Relaxed structures: C2/m BaBiO3(111) on F-43m GaN(110)

1 cell of BaBiO3(111) on 4 of GaN(110), with [1-10] along [1-10]; the film is strained by +3.8% and +3.1% in the plane and −3.1% along its normal. The learned potential PET-MAD placed the film on the substrate, for up to three pairs of terminations. DFT then relaxed up to 6 Å on each side of the interface, with the rest of the substrate held and the rest of the film rigid, and the same atoms of each slab alone.

The interface (16 Ba, 16 Bi, 48 Ga, 48 N and 48 O atoms), relaxed in r2SCAN+rVV10:
176
Lattice="6.359 0 0 0 8.993 0 0 0 56" pbc="T T F"
N 0.003 3.362 6.791
N 3.182 3.362 6.791
N 0.003 7.858 6.791
N 3.182 7.858 6.791
Ga 1.592 2.466 7.019
Ga 4.771 2.466 7.019
Ga 1.592 6.962 7.019
Ga 4.771 6.962 7.019
Ga 0.002 0.015 8.349
Ga 3.182 0.015 8.349
Ga 0.002 4.512 8.349
Ga 3.182 4.512 8.349
N 1.591 1.116 8.389
N 4.771 1.116 8.389
N 1.591 5.612 8.389
N 4.771 5.612 8.389
Ga 1.591 2.258 10
Ga 4.77 2.258 10
N 0.001 3.382 9.973
N 3.18 3.382 9.973
Ga 1.591 6.754 10
Ga 4.77 6.754 10
N 0.001 7.878 9.973
N 3.18 7.878 9.973
Ga 0 0 11.566
Ga 3.179 0 11.566
N 1.59 1.124 11.566
N 4.769 1.124 11.566
Ga 0 4.497 11.566
Ga 3.179 4.497 11.566
N 1.59 5.621 11.566
N 4.769 5.621 11.566
Ga 1.59 2.248 13.156
Ga 4.769 2.248 13.156
N 0 3.372 13.156
N 3.179 3.372 13.156
Ga 1.59 6.745 13.156
Ga 4.769 6.745 13.156
N 0 7.869 13.156
N 3.179 7.869 13.156
Ga 0 0 14.746
Ga 3.179 0 14.746
N 1.59 1.124 14.746
N 4.769 1.124 14.746
Ga 0 4.497 14.746
Ga 3.179 4.497 14.746
N 1.59 5.621 14.746
N 4.769 5.621 14.746
Ga 1.59 2.248 16.336
Ga 4.769 2.248 16.336
N 0 3.372 16.336
N 3.179 3.372 16.336
Ga 1.59 6.745 16.336
Ga 4.769 6.745 16.336
N 0 7.869 16.336
N 3.179 7.869 16.336
Ga 0 0 17.925
Ga 3.179 0 17.925
N 1.59 1.124 17.925
N 4.769 1.124 17.925
Ga 0 4.497 17.925
Ga 3.179 4.497 17.925
N 1.59 5.621 17.925
N 4.769 5.621 17.925
Ga 1.588 2.234 19.523
Ga 4.768 2.236 19.516
N -0.001 3.365 19.502
N 3.177 3.364 19.498
Ga 1.589 6.753 19.517
Ga 4.768 6.753 19.514
N 3.178 7.87 19.518
N 6.358 7.867 19.511
Ga 3.177 4.512 21.047
N 1.585 1.106 21.102
N 4.767 1.105 21.085
Ga 6.357 4.513 21.054
N 1.589 5.643 21.121
N 4.766 5.64 21.108
Ga 3.176 8.982 21.12
Ga 6.356 8.98 21.108
N 0.002 3.342 22.624
N 3.17 3.331 22.609
Ga 1.584 2.213 22.725
Ga 4.768 2.224 22.698
Ga 4.762 6.784 22.746
N 6.355 7.872 22.727
Ga 1.583 6.785 22.752
N 3.171 7.876 22.752
Ga 3.183 4.641 23.947
Ga 6.334 4.657 23.97
Ga 6.34 0.15 24.246
Ga 3.198 0.16 24.272
N 1.586 1.184 24.325
N 4.769 1.196 24.269
N 1.586 5.526 24.329
N 4.751 5.555 24.285
O 0.075 8.114 25.838
O 3.167 8.278 25.986
Ba 1.805 6.199 26.974
Ba 1.612 1.166 27.136
Bi 4.837 3.436 27.091
Bi 4.87 8.129 27.174
O 5.097 1.264 27.538
O 4.611 6.105 27.508
O 2.942 3.499 27.94
O 0.353 7.995 28.487
O 6.028 3.678 28.823
O 3.405 8.367 28.882
O 1.444 1.336 30.109
Bi 1.627 3.61 30.054
Ba 4.843 5.872 30.099
Bi 1.667 8.153 30.139
Ba 4.907 1.343 30.181
O 1.897 6.031 30.203
O 6.246 8.065 31.271
O 3.622 3.413 31.361
O 2.905 8.373 31.829
O 0.287 3.725 31.924
O 4.592 5.792 32.932
Ba 1.616 1.415 33.099
Bi 4.843 3.662 33.084
Ba 1.71 5.909 33.07
Bi 4.842 8.159 33.085
O 5.095 1.532 33.231
O 3.044 3.6 34.252
O 0.42 7.941 34.342
O 6.062 3.908 34.81
O 3.443 8.254 34.905
O 1.39 1.328 35.913
Ba 4.867 1.445 36.05
Bi 1.64 3.694 36.066
Ba 4.773 5.943 36.079
Bi 1.641 8.19 36.065
O 1.893 6.06 36.212
O 6.201 8.129 37.233
O 3.577 3.477 37.323
O 2.86 8.437 37.791
O 0.241 3.789 37.885
O 4.546 5.856 38.894
Bi 4.797 3.726 39.046
Ba 1.665 5.973 39.031
Bi 4.797 8.223 39.047
Ba 1.571 1.478 39.06
O 5.05 1.596 39.192
O 2.998 3.664 40.214
O 0.375 8.005 40.303
O 6.016 3.972 40.771
O 3.398 8.318 40.866
O 1.344 1.392 41.875
Ba 4.821 1.508 42.012
Bi 1.595 3.758 42.027
Ba 4.728 6.007 42.041
Bi 1.595 8.254 42.027
O 1.848 6.124 42.173
O 6.155 8.193 43.194
O 3.531 3.541 43.284
O 0.196 3.853 43.847
O 2.814 8.501 43.752
O 4.53 5.917 44.878
Ba 1.503 1.577 44.992
Bi 4.74 3.786 44.97
Ba 1.585 5.99 44.992
O 4.948 1.63 45.096
Bi 4.773 8.301 45.066
O 2.821 3.711 46.07
O 0.524 8.191 46.288
O 5.958 3.949 46.614
O 3.7 8.366 47.19
O 1.505 1.671 47.694
O 1.931 5.958 47.709
Bi 1.829 3.784 48.02
Bi 1.77 8.234 47.967
Ba 5.103 1.866 48.051
Ba 4.936 5.747 48.12
O 3.61 3.726 48.955
O 0.209 3.91 49.203

The strained slab of C2/m BaBiO3(111) alone (16 Ba, 16 Bi and 48 O atoms), relaxed in r2SCAN+rVV10:
80
Lattice="6.359 0 0 0 8.993 0 0 0 38.4" pbc="T T F"
O 6.231 8.023 7.542
O 2.847 8.18 7.815
Ba 1.351 1.064 8.733
Ba 1.503 6.186 8.67
Bi 4.632 8.131 8.742
Bi 4.679 3.674 8.8
O 4.924 1.26 9.07
O 4.578 5.951 9.053
O 2.759 3.561 9.58
O 0.445 8.002 10.149
O 5.936 3.699 10.471
O 3.601 8.187 10.676
O 1.505 1.308 11.656
Bi 1.646 3.609 11.698
Ba 4.918 1.334 11.768
Ba 4.835 5.918 11.768
Bi 1.686 8.132 11.792
O 1.886 5.997 11.856
O 6.241 8.06 12.917
O 3.618 3.408 13.007
O 2.9 8.368 13.475
O 0.282 3.72 13.57
O 4.587 5.788 14.578
Ba 1.612 1.41 14.745
Bi 4.838 3.657 14.73
Ba 1.705 5.904 14.716
Bi 4.838 8.154 14.731
O 5.091 1.527 14.877
O 3.039 3.595 15.898
O 0.415 7.937 15.988
O 6.057 3.904 16.456
O 3.439 8.249 16.551
O 1.385 1.323 17.559
Ba 4.862 1.44 17.696
Bi 1.635 3.689 17.712
Ba 4.768 5.938 17.726
Bi 1.636 8.186 17.711
O 1.888 6.056 17.858
O 6.196 8.124 18.879
O 3.572 3.472 18.969
O 2.855 8.432 19.437
O 0.236 3.784 19.532
O 4.542 5.852 20.54
Ba 1.566 1.474 20.706
Bi 4.792 3.721 20.692
Ba 1.66 5.968 20.677
Bi 4.792 8.218 20.692
O 5.045 1.591 20.838
O 2.994 3.659 21.86
O 0.37 8.001 21.95
O 6.012 3.968 22.418
O 3.393 8.313 22.512
O 1.339 1.387 23.521
Ba 4.816 1.504 23.658
Bi 1.59 3.753 23.673
Ba 4.723 6.002 23.687
Bi 1.59 8.25 23.673
O 1.843 6.12 23.819
O 6.15 8.188 24.84
O 3.527 3.536 24.93
O 2.809 8.496 25.398
O 0.191 3.848 25.493
O 4.525 5.912 26.524
Ba 1.498 1.572 26.638
Bi 4.736 3.781 26.616
Ba 1.58 5.986 26.638
O 4.943 1.625 26.742
Bi 4.768 8.296 26.712
O 2.816 3.706 27.716
O 0.519 8.186 27.934
O 5.953 3.944 28.26
O 3.695 8.361 28.836
O 1.501 1.666 29.34
O 1.926 5.954 29.355
Bi 1.766 8.23 29.613
Ba 5.098 1.861 29.697
Bi 1.824 3.779 29.666
Ba 4.932 5.742 29.766
O 3.606 3.721 30.601
O 0.204 3.905 30.85

The interface (16 Ba, 16 Bi, 48 Ga, 48 N and 48 O atoms), relaxed in r2SCAN+rVV10:
176
Lattice="6.359 0 0 0 8.993 0 0 0 56" pbc="T T F"
N 0.003 3.362 6.946
N 3.182 3.362 6.946
N 0.003 7.858 6.946
N 3.182 7.858 6.946
Ga 1.592 2.466 7.174
Ga 4.771 2.466 7.174
Ga 1.592 6.962 7.174
Ga 4.771 6.962 7.174
Ga 0.002 0.015 8.503
Ga 3.182 0.015 8.503
N 1.591 1.116 8.543
N 4.771 1.116 8.543
Ga 0.002 4.512 8.503
Ga 3.182 4.512 8.503
N 1.591 5.612 8.543
N 4.771 5.612 8.543
N 0.001 3.382 10.128
N 3.18 3.382 10.128
N 0.001 7.878 10.128
N 3.18 7.878 10.128
Ga 1.591 2.258 10.155
Ga 4.77 2.258 10.155
Ga 1.591 6.754 10.155
Ga 4.77 6.754 10.155
Ga 0 0 11.721
Ga 3.179 0 11.721
N 1.59 1.124 11.721
N 4.769 1.124 11.721
Ga 0 4.497 11.721
Ga 3.179 4.497 11.721
N 1.59 5.621 11.721
N 4.769 5.621 11.721
Ga 1.59 2.248 13.311
Ga 4.769 2.248 13.311
N 0 3.372 13.311
N 3.179 3.372 13.311
Ga 1.59 6.745 13.311
Ga 4.769 6.745 13.311
N 0 7.869 13.311
N 3.179 7.869 13.311
Ga 0 0 14.901
Ga 3.179 0 14.901
N 1.59 1.124 14.901
N 4.769 1.124 14.901
Ga 0 4.497 14.901
Ga 3.179 4.497 14.901
N 1.59 5.621 14.901
N 4.769 5.621 14.901
Ga 1.59 2.248 16.49
Ga 4.769 2.248 16.49
N 0 3.372 16.49
N 3.179 3.372 16.49
Ga 1.59 6.745 16.49
Ga 4.769 6.745 16.49
N 0 7.869 16.49
N 3.179 7.869 16.49
Ga 0 0 18.08
Ga 3.179 0 18.08
N 1.59 1.124 18.08
N 4.769 1.124 18.08
Ga 0 4.497 18.08
Ga 3.179 4.497 18.08
N 1.59 5.621 18.08
N 4.769 5.621 18.08
Ga 1.579 2.246 19.669
Ga 4.764 2.246 19.671
N 3.172 3.365 19.659
N 6.351 3.373 19.669
Ga 1.585 6.744 19.667
Ga 4.758 6.743 19.671
N 3.172 7.871 19.672
N 6.351 7.861 19.659
Ga 6.34 0.006 21.215
Ga 3.165 4.505 21.215
Ga 3.168 0 21.267
N 1.574 1.123 21.254
N 4.754 1.13 21.26
Ga 6.339 4.497 21.26
N 1.573 5.621 21.25
N 4.752 5.628 21.262
N 3.153 3.355 22.826
N 6.335 3.366 22.848
N 6.337 7.85 22.83
Ga 1.56 2.26 22.863
Ga 4.745 2.255 22.89
Ga 4.745 6.748 22.895
Ga 1.568 6.753 22.859
N 3.154 7.856 22.858
Ga 6.323 0.244 24.138
Ga 3.161 4.727 24.144
Ga 3.124 0.062 24.391
N 1.553 1.139 24.432
N 4.717 1.095 24.436
Ga 6.351 4.572 24.38
N 1.573 5.637 24.433
N 4.756 5.588 24.453
O 0.194 3.726 26.074
O 3.001 8.4 26.182
Ba 1.806 1.79 27.123
Ba 1.675 6.333 27.116
Bi 4.85 8.64 27.165
Bi 5.035 4.002 27.425
O 4.629 1.851 27.609
O 5.291 6.067 27.633
O 3.029 4.149 27.993
O 0.76 8.665 28.485
O 3.855 8.402 29.036
O 6.272 3.759 29.072
Bi 1.898 4.022 30.192
O 1.734 6.324 30.171
Ba 5.194 6.332 30.245
Bi 1.949 8.5 30.17
Ba 5.074 1.673 30.268
O 2.185 1.642 30.356
O 3.901 4.236 31.44
O 0.165 8.578 31.35
O 3.183 8.269 31.908
O 0.565 3.924 32.003
O 4.87 1.857 33.011
Ba 1.988 1.74 33.149
Bi 5.121 3.987 33.163
Ba 1.895 6.235 33.178
Bi 5.121 8.483 33.164
O 5.374 6.117 33.31
O 3.322 4.049 34.331
O 0.698 8.701 34.421
O 6.34 3.741 34.889
O 3.722 8.389 34.984
O 1.668 6.321 35.992
Bi 1.919 3.955 36.145
Ba 5.145 6.205 36.129
Bi 1.919 8.452 36.144
Ba 5.051 1.706 36.158
O 2.171 1.589 36.29
O 0.12 8.514 37.312
O 3.855 4.172 37.402
O 3.138 8.205 37.87
O 0.519 3.86 37.965
O 4.825 1.793 38.973
Ba 1.943 1.676 39.11
Bi 5.076 3.923 39.125
Ba 1.849 6.171 39.139
Bi 5.075 8.42 39.126
O 5.328 6.053 39.271
O 3.277 3.985 40.293
O 0.653 8.637 40.383
O 6.295 3.677 40.85
O 3.676 8.325 40.945
O 1.622 6.257 41.954
Ba 5.006 1.642 42.12
Bi 1.873 3.891 42.106
Ba 5.1 6.141 42.091
Bi 1.873 8.388 42.106
O 2.126 1.525 42.252
O 0.074 8.45 43.273
O 3.81 4.108 43.363
O 3.092 8.141 43.831
O 0.474 3.796 43.926
O 4.806 1.741 44.977
Ba 1.813 6.055 45.042
Ba 1.909 1.706 45.051
Bi 5.038 3.876 45.092
Bi 5.067 8.345 45.075
O 5.243 6.039 45.154
O 0.808 8.471 46.109
O 3.116 3.956 46.177
O 6.224 3.731 46.763
O 3.866 8.248 47.211
O 2.238 1.503 47.882
O 1.843 6.222 47.857
Bi 1.862 8.379 47.882
Ba 5.15 1.629 48.08
Ba 5.333 6.063 48.078
Bi 2.273 3.881 48.153
O 4.125 3.917 48.986
O 0.206 8.458 49.036

The strained slab of C2/m BaBiO3(111) alone (16 Ba, 16 Bi and 48 O atoms), relaxed in r2SCAN+rVV10:
80
Lattice="6.359 0 0 0 8.993 0 0 0 35.84" pbc="T T F"
O 0.139 3.847 6.518
O 2.583 8.392 6.578
Bi 4.442 8.435 7.395
Ba 1.568 1.696 7.503
Ba 1.379 6.251 7.491
O 4.474 1.812 7.706
Bi 4.852 3.934 7.668
O 4.891 6.092 7.724
O 2.86 4.076 8.342
O 0.477 8.577 8.799
O 5.935 3.842 9.434
O 3.603 8.365 9.364
O 1.479 6.263 10.4
Ba 4.807 1.621 10.497
Bi 1.639 3.973 10.486
Ba 4.905 6.262 10.501
Bi 1.677 8.439 10.462
O 1.907 1.589 10.567
O 6.249 8.521 11.635
O 3.625 4.18 11.725
O 2.907 8.213 12.193
O 0.289 3.868 12.288
O 4.594 1.801 13.296
Ba 1.712 1.684 13.433
Bi 4.845 3.931 13.448
Bi 4.845 8.428 13.449
Ba 1.619 6.179 13.462
O 5.098 6.061 13.594
O 3.046 3.993 14.616
O 0.422 8.645 14.706
O 6.064 3.685 15.174
O 3.446 8.333 15.268
O 1.392 6.265 16.277
Ba 4.776 1.65 16.443
Bi 1.643 3.899 16.429
Ba 4.869 6.149 16.414
Bi 1.643 8.396 16.429
O 1.896 1.533 16.575
O 6.203 8.458 17.596
O 3.579 4.116 17.686
O 0.244 3.804 18.249
O 2.862 8.149 18.154
O 4.549 1.737 19.258
Ba 1.667 1.62 19.395
Bi 4.8 3.867 19.41
Ba 1.573 6.115 19.424
Bi 4.799 8.364 19.41
O 5.052 5.997 19.556
O 3.001 3.929 20.577
O 0.377 8.581 20.667
O 6.019 3.621 21.135
O 3.4 8.269 21.23
O 1.347 6.201 22.239
Ba 4.73 1.586 22.405
Bi 1.597 3.835 22.391
Ba 4.824 6.085 22.376
Bi 1.597 8.332 22.39
O 1.85 1.469 22.537
O 3.534 4.052 23.648
O 6.158 8.394 23.558
O 2.816 8.085 24.116
O 0.198 3.74 24.211
Ba 1.633 1.65 25.336
O 4.53 1.685 25.262
Ba 1.537 5.999 25.327
Bi 4.763 3.82 25.377
O 4.967 5.983 25.439
Bi 4.791 8.289 25.359
O 0.532 8.415 26.394
O 2.84 3.9 26.461
O 5.948 3.675 27.047
O 3.59 8.192 27.496
O 1.567 6.166 28.142
O 1.962 1.447 28.166
Bi 1.587 8.323 28.167
Ba 4.874 1.573 28.364
Bi 1.997 3.825 28.437
Ba 5.057 6.007 28.363
O 3.849 3.861 29.271
O 6.289 8.402 29.321
